Relaxed structures: P6/mmm YCu5(0001) on P-3m1 Mg3Sb2(10-11)

7 cells of YCu5(0001) on 4 of Mg3Sb2(10-11), with [1-100] along [2-1-1-3]; the film is strained by +1.6% and −2.5% in the plane and +0.6% along its normal. The learned potential PET-MAD placed the film on the substrate, for up to three pairs of terminations. DFT then relaxed up to 6 Å on each side of the interface, with the rest of the substrate held and the rest of the film rigid, and the same atoms of each slab alone.

The interface (105 Cu, 84 Mg, 56 Sb and 21 Y atoms), relaxed in r2SCAN+rVV10:
266
Lattice="2.2795 8.2143 0 -15.9567 8.2143 0 0 0 48" pbc="T T F"
Mg -0.003 1.534 7.041
Mg -11.401 9.749 7.041
Mg -6.842 9.749 7.041
Mg -2.283 9.749 7.041
Sb -2.283 3.074 7.41
Sb -13.68 11.288 7.41
Sb -9.121 11.288 7.41
Sb -4.562 11.288 7.41
Mg -9.119 5.121 8.095
Mg -4.56 5.121 8.095
Mg -0.001 5.121 8.095
Sb -11.401 7.112 8.053
Sb -6.842 7.112 8.053
Sb -2.282 7.113 8.053
Mg -11.398 13.335 8.095
Sb -13.68 15.327 8.053
Mg -13.681 8.589 8.891
Mg -9.122 8.589 8.891
Mg -4.563 8.589 8.891
Mg -0.004 8.589 8.891
Mg -2.277 3.335 10.242
Mg -13.675 11.549 10.242
Mg -9.116 11.549 10.242
Mg -4.557 11.549 10.242
Sb -9.12 4.881 10.968
Sb -4.561 4.881 10.968
Sb -0.001 4.881 10.968
Sb -11.399 13.095 10.968
Mg -11.394 6.996 11.175
Mg -6.835 6.996 11.175
Mg -2.276 6.996 11.175
Mg -13.673 15.21 11.175
Sb -13.677 9.008 11.674
Sb -9.118 9.008 11.674
Sb -4.559 9.008 11.674
Sb 0 9.008 11.674
Mg 0 2.308 12.345
Mg -11.398 10.523 12.345
Mg -6.839 10.523 12.345
Mg -2.28 10.523 12.345
Mg -9.118 5.255 13.731
Mg -4.559 5.255 13.731
Mg 0 5.255 13.731
Mg -11.398 13.469 13.731
Sb -11.398 6.769 14.402
Sb -6.839 6.769 14.402
Sb -2.28 6.769 14.402
Sb -13.677 14.983 14.402
Mg -13.677 8.838 14.769
Mg -9.118 8.838 14.769
Mg -4.559 8.838 14.769
Mg 0 8.838 14.769
Sb -4.559 2.692 15.136
Sb 0 2.692 15.136
Sb -11.398 10.906 15.136
Sb -6.839 10.906 15.136
Mg -6.839 4.206 15.807
Mg -2.28 4.206 15.807
Mg -13.677 12.42 15.807
Mg -9.118 12.42 15.807
Mg -11.398 7.153 17.193
Mg -6.839 7.153 17.193
Mg -2.28 7.153 17.193
Mg -13.677 15.367 17.193
Sb -13.677 8.667 17.864
Sb -9.118 8.667 17.864
Sb -4.559 8.667 17.864
Sb 0 8.667 17.864
Mg -4.559 2.521 18.231
Mg 0 2.521 18.231
Mg -11.398 10.735 18.231
Mg -6.839 10.735 18.231
Sb -6.839 4.589 18.598
Sb -2.28 4.589 18.598
Sb -13.677 12.804 18.598
Sb -9.118 12.804 18.598
Mg -9.118 6.104 19.269
Mg -4.559 6.104 19.269
Mg 0 6.104 19.269
Mg -11.398 14.318 19.269
Mg -13.677 9.05 20.656
Mg -9.118 9.05 20.656
Mg -4.559 9.05 20.656
Mg 0 9.05 20.656
Sb -4.559 2.35 21.326
Sb 0 2.35 21.326
Sb -11.398 10.565 21.326
Sb -6.839 10.565 21.326
Mg -6.839 4.419 21.694
Mg -2.28 4.419 21.694
Mg -13.677 12.633 21.694
Mg -9.118 12.633 21.694
Sb -9.118 6.487 22.061
Sb -4.559 6.487 22.061
Sb 0 6.487 22.061
Sb -11.398 14.702 22.061
Mg -11.398 8.002 22.731
Mg -6.839 8.002 22.731
Mg -2.28 8.002 22.731
Mg -13.677 16.216 22.731
Mg -4.559 2.734 24.118
Mg 0 2.734 24.118
Mg -11.398 10.948 24.118
Mg -6.839 10.948 24.118
Sb -9.12 12.408 24.725
Sb -6.845 4.301 24.808
Sb -2.253 4.246 24.904
Mg -9.172 6.282 24.933
Mg -11.28 14.357 24.931
Mg -0.023 6.208 25
Mg -4.585 6.381 25.108
Sb -13.665 12.361 25.341
Sb 2.231 8.111 25.535
Sb -11.317 8.222 25.525
Sb -6.846 8.356 25.457
Sb -2.309 8.368 25.536
Mg -2.257 1.606 26.025
Mg -13.699 9.589 26.02
Mg -4.653 9.945 26.103
Mg -9.05 9.874 26.427
Mg -6.88 5.385 27.54
Mg -1.94 4.807 27.873
Mg -12.291 11.725 28.116
Sb -4.341 6.258 28.409
Mg -11.643 6.642 28.4
Mg 1.111 5.098 28.51
Mg 1.973 8.1 28.53
Mg -2.79 8.852 28.513
Sb -9.452 11.838 28.471
Sb -8.752 7.343 28.623
Sb -2.362 2.108 28.718
Sb -13.38 9.12 28.73
Sb -5.028 10.937 28.704
Mg -5.991 8.282 29.647
Mg -4.637 3.641 29.726
Sb -0.815 6.997 29.657
Mg -7.079 12.883 29.726
Sb -12.154 14.141 29.673
Mg 0.361 2.542 29.806
Mg -10.588 9.45 29.752
Cu -1.392 0.741 30.948
Cu 1.522 6.598 30.944
Cu -12.486 7.705 30.926
Cu -3.429 7.685 30.939
Cu -13.804 12.397 30.947
Cu -9.551 13.539 30.94
Cu -2.74 5.364 30.965
Cu -5.177 5.934 31.036
Cu -7.645 6.486 31.014
Cu -10.082 7.076 30.982
Cu -14.925 8.38 30.984
Cu -8.26 8.823 31.039
Cu -1.574 9.457 30.972
Cu -3.991 10.028 30.98
Cu -8.901 11.197 31.018
Cu -11.321 11.805 30.999
Cu -2.107 3.052 31.107
Cu -6.979 4.15 31.054
Cu -0.262 4.754 31.051
Cu -13.093 10.081 31.102
Cu -6.456 10.572 31.068
Y -0.915 7.107 32.91
Y -12.008 14.172 32.898
Cu 1.189 5.202 33.034
Cu -6.599 5.54 33.012
Cu -3.72 6.339 33.037
Cu -11.474 6.716 32.98
Cu 1.877 7.936 33.012
Y -5.821 8.267 33.031
Cu -13.508 8.66 33.049
Cu -3.016 9.057 32.985
Y -10.713 9.463 33.046
Cu -7.909 10.221 33.022
Cu -12.767 11.447 33.042
Cu -9.929 12.213 33.047
Y -7.121 12.95 33.045
Cu -2.433 1.613 33.058
Y 0.388 2.454 33.052
Y -4.507 3.588 33.053
Cu -1.722 4.39 33.051
Cu -8.664 7.477 33.062
Cu -5.014 10.99 33.071
Cu -6.95 4.178 35.047
Cu -0.276 4.783 35.035
Cu -5.169 5.941 35.04
Cu -7.604 6.517 35.049
Cu 1.521 6.544 35.033
Cu -10.058 7.105 35.05
Cu -12.484 7.69 35.036
Cu -3.369 7.703 35.033
Cu -14.93 8.288 35.045
Cu -8.259 8.87 35.047
Cu -1.586 9.445 35.036
Cu -13.132 10.049 35.049
Cu -8.901 11.216 35.047
Cu -13.781 12.406 35.046
Cu -9.555 13.573 35.034
Cu -2.073 3.007 35.054
Cu -2.722 5.355 35.056
Cu 0.87 8.876 35.052
Cu -4.013 10.033 35.054
Cu -6.468 10.62 35.05
Cu -11.348 11.817 35.053
Y 0.378 2.42 37.029
Y -4.507 3.593 37.029
Y -0.925 7.114 37.029
Y -5.81 8.287 37.029
Y -10.694 9.46 37.029
Y -7.112 12.981 37.029
Y -11.997 14.154 37.029
Cu -2.428 1.642 37.056
Cu -1.701 4.371 37.057
Cu 1.154 5.162 37.056
Cu -6.585 5.545 37.057
Cu -3.73 6.335 37.056
Cu -11.47 6.718 37.057
Cu -8.615 7.509 37.056
Cu 1.882 7.891 37.057
Cu -13.5 8.682 37.056
Cu -3.003 9.065 37.057
Cu -7.888 10.238 37.057
Cu -5.033 11.029 37.056
Cu -12.773 11.412 37.057
Cu -9.918 12.203 37.056
Cu -2.065 3.006 39.066
Cu -6.95 4.18 39.066
Cu -0.273 4.767 39.072
Cu -2.715 5.353 39.065
Cu -5.158 5.941 39.072
Cu -7.6 6.527 39.065
Cu 1.517 6.527 39.066
Cu -10.043 7.114 39.072
Cu -12.485 7.7 39.065
Cu -3.368 7.7 39.066
Cu -14.927 8.288 39.072
Cu -8.252 8.874 39.066
Cu 0.867 8.874 39.065
Cu -1.576 9.461 39.072
Cu -13.137 10.047 39.066
Cu -4.018 10.047 39.065
Cu -6.46 10.635 39.072
Cu -8.902 11.221 39.065
Cu -11.345 11.808 39.072
Cu -13.787 12.394 39.065
Cu -9.555 13.568 39.066
Y 0.374 2.419 40.894
Y -4.51 3.592 40.894
Y -0.928 7.113 40.894
Y -5.813 8.286 40.894
Y -10.698 9.46 40.894
Y -7.115 12.98 40.894
Y -12 14.153 40.894
Cu -2.402 1.649 41.092
Cu -1.73 4.363 41.091
Cu 1.18 5.17 41.092
Cu -6.615 5.536 41.091
Cu -3.705 6.343 41.092
Cu -11.499 6.71 41.091
Cu -8.589 7.517 41.092
Cu 1.852 7.883 41.091
Cu -13.474 8.69 41.092
Cu -3.032 9.057 41.091
Cu -7.917 10.23 41.091
Cu -5.007 11.037 41.092
Cu -12.802 11.404 41.091
Cu -9.892 12.211 41.092

The strained slab of P6/mmm YCu5(0001) alone (105 Cu and 21 Y atoms), relaxed in r2SCAN+rVV10:
126
Lattice="2.2795 8.2143 0 -15.9567 8.2143 0 0 0 23.04" pbc="T T F"
Cu -2.047 2.997 6.506
Cu -6.932 4.17 6.506
Cu -0.257 4.758 6.534
Cu -2.699 5.344 6.511
Cu -5.141 5.931 6.534
Cu -7.584 6.517 6.511
Cu 1.535 6.517 6.506
Cu -10.026 7.105 6.534
Cu -12.468 7.691 6.511
Cu -3.35 7.691 6.506
Cu -14.911 8.278 6.534
Cu -8.235 8.864 6.506
Cu 0.883 8.864 6.511
Cu -1.559 9.451 6.534
Cu -13.119 10.037 6.506
Cu -4.001 10.037 6.511
Cu -6.444 10.625 6.534
Cu -8.886 11.211 6.511
Cu -11.329 11.798 6.534
Cu -13.771 12.384 6.511
Cu -9.537 13.558 6.506
Y 0.395 2.41 8.351
Y -4.489 3.584 8.351
Y -0.907 7.104 8.351
Y -5.792 8.278 8.351
Y -10.677 9.451 8.351
Y -7.095 12.972 8.351
Y -11.979 14.145 8.351
Cu -2.413 1.633 8.482
Cu -1.681 4.36 8.482
Cu 1.169 5.154 8.482
Cu -6.566 5.534 8.482
Cu -3.716 6.327 8.482
Cu -11.451 6.707 8.482
Cu -8.601 7.501 8.482
Cu 1.901 7.881 8.482
Cu -13.485 8.674 8.482
Cu -2.984 9.054 8.482
Cu -7.868 10.228 8.482
Cu -5.018 11.021 8.482
Cu -12.753 11.401 8.482
Cu -9.903 12.194 8.482
Cu -2.047 2.997 10.476
Cu -6.931 4.17 10.476
Cu -0.256 4.757 10.467
Cu -2.698 5.344 10.472
Cu -5.14 5.93 10.467
Cu -7.583 6.517 10.472
Cu 1.536 6.517 10.476
Cu -10.025 7.104 10.467
Cu -12.467 7.691 10.472
Cu -3.349 7.691 10.476
Cu -14.91 8.277 10.467
Cu -8.234 8.864 10.476
Cu 0.884 8.864 10.472
Cu -1.558 9.451 10.467
Cu -13.119 10.038 10.476
Cu -4.001 10.038 10.472
Cu -6.443 10.624 10.467
Cu -8.885 11.211 10.472
Cu -11.328 11.798 10.467
Cu -13.77 12.385 10.472
Cu -9.537 13.558 10.476
Cu -2.41 1.632 12.479
Y 0.396 2.41 12.452
Y -4.489 3.583 12.452
Cu -1.683 4.361 12.479
Cu 1.172 5.152 12.479
Cu -6.567 5.535 12.479
Cu -3.712 6.326 12.479
Cu -11.452 6.708 12.479
Y -0.907 7.104 12.452
Cu -8.597 7.499 12.479
Cu 1.9 7.882 12.479
Y -5.792 8.277 12.452
Cu -13.482 8.673 12.479
Cu -2.985 9.055 12.479
Y -10.676 9.451 12.452
Cu -7.87 10.229 12.479
Cu -5.015 11.02 12.479
Cu -12.755 11.402 12.479
Cu -9.9 12.193 12.479
Y -7.094 12.971 12.452
Y -11.979 14.145 12.452
Cu -2.047 2.997 14.489
Cu -6.932 4.17 14.489
Cu -0.255 4.758 14.495
Cu -2.697 5.344 14.488
Cu -5.14 5.931 14.495
Cu -7.582 6.517 14.488
Cu 1.535 6.517 14.489
Cu -10.024 7.104 14.495
Cu -12.466 7.691 14.488
Cu -3.35 7.691 14.489
Cu -14.909 8.278 14.495
Cu -8.235 8.864 14.489
Cu 0.885 8.864 14.488
Cu -1.558 9.451 14.495
Cu -13.119 10.037 14.489
Cu -4 10.037 14.488
Cu -6.442 10.625 14.495
Cu -8.884 11.211 14.488
Cu -11.327 11.798 14.495
Cu -13.769 12.384 14.488
Cu -9.537 13.558 14.489
Y 0.392 2.409 16.317
Y -4.492 3.583 16.317
Y -0.91 7.103 16.317
Y -5.795 8.276 16.317
Y -10.68 9.45 16.317
Y -7.098 12.97 16.317
Y -11.982 14.144 16.317
Cu -2.384 1.64 16.515
Cu -1.712 4.353 16.514
Cu 1.198 5.16 16.515
Cu -6.597 5.527 16.514
Cu -3.687 6.334 16.515
Cu -11.481 6.7 16.514
Cu -8.571 7.507 16.515
Cu 1.87 7.874 16.514
Cu -13.456 8.681 16.515
Cu -3.014 9.047 16.514
Cu -7.899 10.22 16.514
Cu -4.989 11.028 16.515
Cu -12.784 11.394 16.514
Cu -9.874 12.201 16.515

The interface (105 Cu, 84 Mg, 56 Sb and 21 Y atoms), relaxed in r2SCAN+rVV10:
266
Lattice="2.2795 8.2143 0 -15.9567 8.2143 0 0 0 48" pbc="T T F"
Mg -0.003 1.534 6.875
Mg -11.401 9.749 6.875
Mg -6.842 9.749 6.875
Mg -2.283 9.749 6.875
Sb -2.283 3.074 7.244
Sb -13.68 11.288 7.244
Sb -9.121 11.288 7.244
Sb -4.562 11.288 7.244
Mg -9.119 5.121 7.929
Mg -4.56 5.121 7.929
Mg -0.001 5.121 7.929
Sb -11.401 7.112 7.886
Sb -6.842 7.112 7.886
Sb -2.282 7.113 7.886
Mg -11.398 13.335 7.929
Sb -13.68 15.327 7.886
Mg -13.681 8.589 8.724
Mg -9.122 8.589 8.724
Mg -4.563 8.589 8.724
Mg -0.004 8.589 8.724
Mg -2.277 3.335 10.075
Mg -13.675 11.549 10.075
Mg -9.116 11.549 10.075
Mg -4.557 11.549 10.075
Sb -9.12 4.881 10.802
Sb -4.561 4.881 10.802
Sb -0.001 4.881 10.802
Sb -11.399 13.095 10.802
Mg -11.394 6.996 11.009
Mg -6.835 6.996 11.009
Mg -2.276 6.996 11.009
Mg -13.673 15.21 11.009
Sb -13.677 9.008 11.507
Sb -9.118 9.008 11.507
Sb -4.559 9.008 11.507
Sb 0 9.008 11.507
Mg 0 2.308 12.178
Mg -11.398 10.523 12.178
Mg -6.839 10.523 12.178
Mg -2.28 10.523 12.178
Mg -9.118 5.255 13.565
Mg -4.559 5.255 13.565
Mg 0 5.255 13.565
Mg -11.398 13.469 13.565
Sb -11.398 6.769 14.235
Sb -6.839 6.769 14.235
Sb -2.28 6.769 14.235
Sb -13.677 14.983 14.235
Mg -13.677 8.838 14.603
Mg -9.118 8.838 14.603
Mg -4.559 8.838 14.603
Mg 0 8.838 14.603
Sb -4.559 2.692 14.97
Sb 0 2.692 14.97
Sb -11.398 10.906 14.97
Sb -6.839 10.906 14.97
Mg -6.839 4.206 15.64
Mg -2.28 4.206 15.64
Mg -13.677 12.42 15.64
Mg -9.118 12.42 15.64
Mg -11.398 7.153 17.027
Mg -6.839 7.153 17.027
Mg -2.28 7.153 17.027
Mg -13.677 15.367 17.027
Sb -13.677 8.667 17.698
Sb -9.118 8.667 17.698
Sb -4.559 8.667 17.698
Sb 0 8.667 17.698
Mg -4.559 2.521 18.065
Mg 0 2.521 18.065
Mg -11.398 10.735 18.065
Mg -6.839 10.735 18.065
Sb -6.839 4.589 18.432
Sb -2.28 4.589 18.432
Sb -13.677 12.804 18.432
Sb -9.118 12.804 18.432
Mg -9.118 6.104 19.103
Mg -4.559 6.104 19.103
Mg 0 6.104 19.103
Mg -11.398 14.318 19.103
Mg -13.677 9.05 20.489
Mg -9.118 9.05 20.489
Mg -4.559 9.05 20.489
Mg 0 9.05 20.489
Sb -4.559 2.35 21.16
Sb 0 2.35 21.16
Sb -11.398 10.565 21.16
Sb -6.839 10.565 21.16
Mg -6.839 4.419 21.527
Mg -2.28 4.419 21.527
Mg -13.677 12.633 21.527
Mg -9.118 12.633 21.527
Sb -9.118 6.487 21.894
Sb -4.559 6.487 21.894
Sb 0 6.487 21.894
Sb -11.398 14.702 21.894
Mg -11.398 8.002 22.565
Mg -6.839 8.002 22.565
Mg -2.28 8.002 22.565
Mg -13.677 16.216 22.565
Mg -4.559 2.734 23.951
Mg 0 2.734 23.951
Mg -11.398 10.948 23.951
Mg -6.839 10.948 23.951
Sb -6.825 4.225 24.419
Sb -9.141 12.431 24.642
Sb -2.283 4.259 24.69
Sb -13.691 12.483 24.739
Mg 0.03 6.351 24.823
Mg -4.537 6.341 24.909
Mg -11.391 14.584 24.914
Mg -9.17 6.331 24.953
Sb -6.879 8.299 25.315
Sb -0.014 0.164 25.413
Sb -2.176 8.291 25.367
Sb -11.459 8.377 25.371
Mg -4.538 9.763 25.599
Mg -9.132 9.845 26.028
Mg -2.289 1.742 26.104
Mg -13.694 9.928 26.107
Mg -6.809 4.79 27.106
Mg -2.333 5.047 27.408
Mg -9.124 12.939 27.39
Mg -13.683 13.137 27.484
Sb -9.054 6.136 27.986
Sb -4.671 10.267 28.223
Sb -4.656 6.286 28.396
Mg -6.752 8.249 28.5
Sb -11.346 14.37 28.521
Sb 0.051 6.388 28.578
Mg -11.206 7.956 28.551
Mg -15.845 8.207 28.561
Mg -2.447 8.388 28.666
Sb -2.543 2.357 28.849
Sb -9.081 10.065 28.822
Sb -13.751 10.287 28.919
Mg -0.141 3.605 29.01
Mg -5.007 3.64 29.141
Mg -11.356 11.621 29.069
Mg -6.816 11.769 29.117
Cu -5.54 7.236 30.975
Cu -7.443 9.29 31.018
Cu -15.376 9.6 31.003
Cu -11.077 5.819 31.124
Cu -0.575 5.889 31.074
Y -8.329 6.549 31.143
Cu -10.425 8.544 31.068
Cu -11.558 13.224 31.105
Cu -13.591 15.132 31.056
Cu -4.081 2.478 31.207
Cu -1.327 3.257 31.215
Cu -12.249 10.472 31.179
Cu -6.254 4.527 31.274
Y -3.381 5.309 31.328
Y -13.182 7.772 31.311
Cu -2.588 8.055 31.255
Y 0.176 8.651 31.303
Y -4.654 9.98 31.333
Cu -6.632 12.03 31.483
Y -14.353 12.338 31.548
Y -9.454 11.261 31.693
Cu -6.471 8.226 33.095
Cu -15.577 8.263 33.149
Cu -8.885 8.808 33.137
Cu -0.261 2.341 33.175
Cu -2.698 2.916 33.241
Cu -5.106 3.545 33.205
Cu -0.911 4.69 33.181
Cu -5.785 5.92 33.174
Cu 0.876 6.469 33.175
Cu -1.56 7.005 33.175
Cu -10.694 7.142 33.157
Cu -4.044 7.643 33.168
Cu -2.204 9.4 33.25
Cu -11.333 9.468 33.202
Cu -13.783 10.012 33.186
Cu -11.975 11.828 33.197
Cu -10.209 13.652 33.205
Cu -12.632 14.165 33.154
Cu -7.54 4.156 33.345
Cu -7.088 10.553 33.267
Cu -7.753 13.044 33.284
Cu -4.117 2.572 35.243
Cu -1.267 3.348 35.208
Cu -6.118 4.559 35.23
Y -3.347 5.305 35.23
Cu -11.084 5.745 35.227
Cu -0.54 6.083 35.21
Y -8.252 6.478 35.222
Cu -5.44 7.275 35.196
Cu -2.598 8.021 35.193
Cu -10.295 8.471 35.191
Y 0.215 8.821 35.237
Cu -7.482 9.191 35.202
Cu -15.199 9.624 35.201
Y -4.65 10.011 35.234
Cu -12.354 10.422 35.199
Cu -6.745 11.952 35.231
Cu -11.613 13.163 35.198
Cu -13.657 15.102 35.183
Y -13.128 7.686 35.258
Y -14.424 12.363 35.301
Y -9.535 11.199 35.356
Cu -0.258 2.384 37.226
Cu -2.702 2.971 37.233
Cu -5.143 3.557 37.226
Cu -7.586 4.145 37.233
Cu -0.913 4.731 37.227
Cu -5.797 5.904 37.227
Cu 0.881 6.491 37.233
Cu -10.682 7.078 37.227
Cu -1.561 7.078 37.226
Cu -4.004 7.665 37.233
Cu -15.567 8.251 37.227
Cu -6.446 8.251 37.226
Cu -8.889 8.838 37.233
Cu -11.33 9.425 37.226
Cu -2.215 9.425 37.227
Cu -13.774 10.012 37.233
Cu -7.1 10.598 37.227
Cu -11.985 11.771 37.227
Cu -7.748 12.945 37.226
Cu -10.191 13.532 37.233
Cu -12.633 14.119 37.226
Cu -4.141 2.574 39.219
Cu -1.261 3.37 39.221
Cu -6.146 4.544 39.221
Cu -11.031 5.717 39.221
Cu -0.559 6.094 39.219
Cu -5.444 7.268 39.219
Cu -2.564 8.064 39.221
Cu -10.329 8.441 39.219
Cu -7.448 9.238 39.221
Cu -15.213 9.615 39.219
Cu -12.333 10.411 39.221
Cu -6.746 11.962 39.219
Cu -11.631 13.135 39.219
Cu -13.636 15.105 39.221
Y -3.353 5.317 39.304
Y -8.237 6.491 39.304
Y -13.122 7.664 39.304
Y 0.23 8.838 39.304
Y -4.655 10.011 39.304
Y -9.54 11.185 39.304
Y -14.425 12.358 39.304
Cu -2.703 2.967 41.148
Cu -7.587 4.14 41.148
Cu 0.879 6.487 41.148
Cu -4.005 7.661 41.148
Cu -8.89 8.834 41.148
Cu -13.775 10.008 41.148
Cu -10.193 13.528 41.148
Cu -0.26 2.385 41.188
Cu -5.145 3.559 41.188
Cu -0.915 4.733 41.188
Cu -5.8 5.907 41.188
Cu -10.684 7.08 41.188
Cu -1.563 7.079 41.188
Cu -15.569 8.254 41.188
Cu -6.448 8.253 41.188
Cu -11.332 9.426 41.188
Cu -2.217 9.427 41.188
Cu -7.102 10.6 41.188
Cu -11.987 11.774 41.188
Cu -7.75 12.947 41.188
Cu -12.635 14.12 41.188

The strained slab of P6/mmm YCu5(0001) alone (105 Cu and 21 Y atoms), relaxed in r2SCAN+rVV10:
126
Lattice="2.2795 8.2143 0 -15.9567 8.2143 0 0 0 23.04" pbc="T T F"
Cu -4.146 2.569 6.535
Cu -1.251 3.364 6.535
Cu -6.136 4.537 6.535
Cu -11.02 5.711 6.535
Cu -0.564 6.089 6.535
Cu -5.448 7.263 6.535
Cu -2.553 8.058 6.535
Cu -10.333 8.436 6.535
Cu -7.438 9.231 6.535
Cu -15.218 9.609 6.535
Cu -12.323 10.405 6.535
Cu -6.751 11.956 6.535
Cu -11.636 13.13 6.535
Cu -13.625 15.098 6.535
Y -3.349 5.313 6.714
Y -8.234 6.487 6.714
Y -13.119 7.66 6.714
Y 0.233 8.834 6.714
Y -4.652 10.007 6.714
Y -9.537 11.181 6.714
Y -14.421 12.354 6.714
Cu -0.256 2.379 8.547
Cu -2.698 2.966 8.53
Cu -5.141 3.553 8.547
Cu -7.583 4.139 8.53
Cu 0.884 6.486 8.53
Cu -1.559 7.073 8.547
Cu -4.001 7.66 8.53
Cu -6.443 8.246 8.547
Cu -8.885 8.833 8.53
Cu -11.328 9.42 8.547
Cu -13.77 10.007 8.53
Cu -7.746 12.94 8.547
Cu -10.188 13.527 8.53
Cu -12.631 14.114 8.547
Cu -0.907 4.726 8.552
Cu -5.792 5.9 8.552
Cu -10.676 7.073 8.552
Cu -15.561 8.247 8.552
Cu -2.209 9.42 8.552
Cu -7.094 10.594 8.552
Cu -11.979 11.767 8.552
Cu -4.11 2.577 10.552
Cu -1.285 3.355 10.552
Cu -6.17 4.528 10.552
Y -3.349 5.313 10.557
Cu -11.054 5.702 10.552
Cu -0.528 6.097 10.552
Y -8.234 6.487 10.557
Cu -5.413 7.271 10.552
Y -13.119 7.66 10.557
Cu -2.587 8.049 10.552
Cu -10.298 8.444 10.552
Y 0.233 8.833 10.557
Cu -7.472 9.222 10.552
Cu -15.182 9.618 10.552
Y -4.652 10.007 10.557
Cu -12.357 10.396 10.552
Y -9.537 11.18 10.557
Cu -6.716 11.965 10.552
Y -14.421 12.354 10.557
Cu -11.6 13.138 10.552
Cu -13.66 15.09 10.552
Cu -0.254 2.38 12.555
Cu -2.697 2.967 12.562
Cu -5.139 3.553 12.555
Cu -7.582 4.14 12.562
Cu -0.908 4.726 12.555
Cu -5.793 5.9 12.555
Cu 0.885 6.487 12.562
Cu -10.678 7.073 12.555
Cu -1.557 7.073 12.555
Cu -4 7.661 12.562
Cu -15.562 8.247 12.555
Cu -6.441 8.247 12.555
Cu -8.884 8.834 12.562
Cu -11.326 9.42 12.555
Cu -2.211 9.42 12.555
Cu -13.769 10.007 12.562
Cu -7.096 10.594 12.555
Cu -11.98 11.767 12.555
Cu -7.744 12.941 12.555
Cu -10.187 13.528 12.562
Cu -12.629 14.114 12.555
Cu -4.137 2.569 14.548
Cu -1.257 3.366 14.549
Cu -6.142 4.539 14.549
Cu -11.026 5.713 14.549
Cu -0.555 6.09 14.548
Cu -5.439 7.263 14.548
Cu -2.559 8.06 14.549
Cu -10.324 8.437 14.548
Cu -7.444 9.233 14.549
Cu -15.209 9.61 14.548
Cu -12.329 10.407 14.549
Cu -6.742 11.957 14.548
Cu -11.627 13.131 14.548
Cu -13.632 15.101 14.549
Y -3.348 5.313 14.633
Y -8.233 6.487 14.633
Y -13.118 7.66 14.633
Y 0.234 8.833 14.633
Y -4.651 10.007 14.633
Y -9.536 11.18 14.633
Y -14.42 12.354 14.633
Cu -0.256 2.381 16.517
Cu -2.698 2.963 16.477
Cu -5.141 3.555 16.517
Cu -7.583 4.136 16.477
Cu -0.91 4.729 16.516
Cu -5.795 5.902 16.516
Cu 0.884 6.483 16.477
Cu -10.68 7.076 16.516
Cu -1.559 7.075 16.517
Cu -4.001 7.656 16.477
Cu -15.565 8.249 16.516
Cu -6.443 8.248 16.517
Cu -8.886 8.83 16.477
Cu -11.328 9.422 16.517
Cu -2.213 9.423 16.516
Cu -13.77 10.003 16.477
Cu -7.098 10.596 16.516
Cu -11.982 11.77 16.516
Cu -7.746 12.942 16.517
Cu -10.188 13.524 16.477
Cu -12.63 14.116 16.517
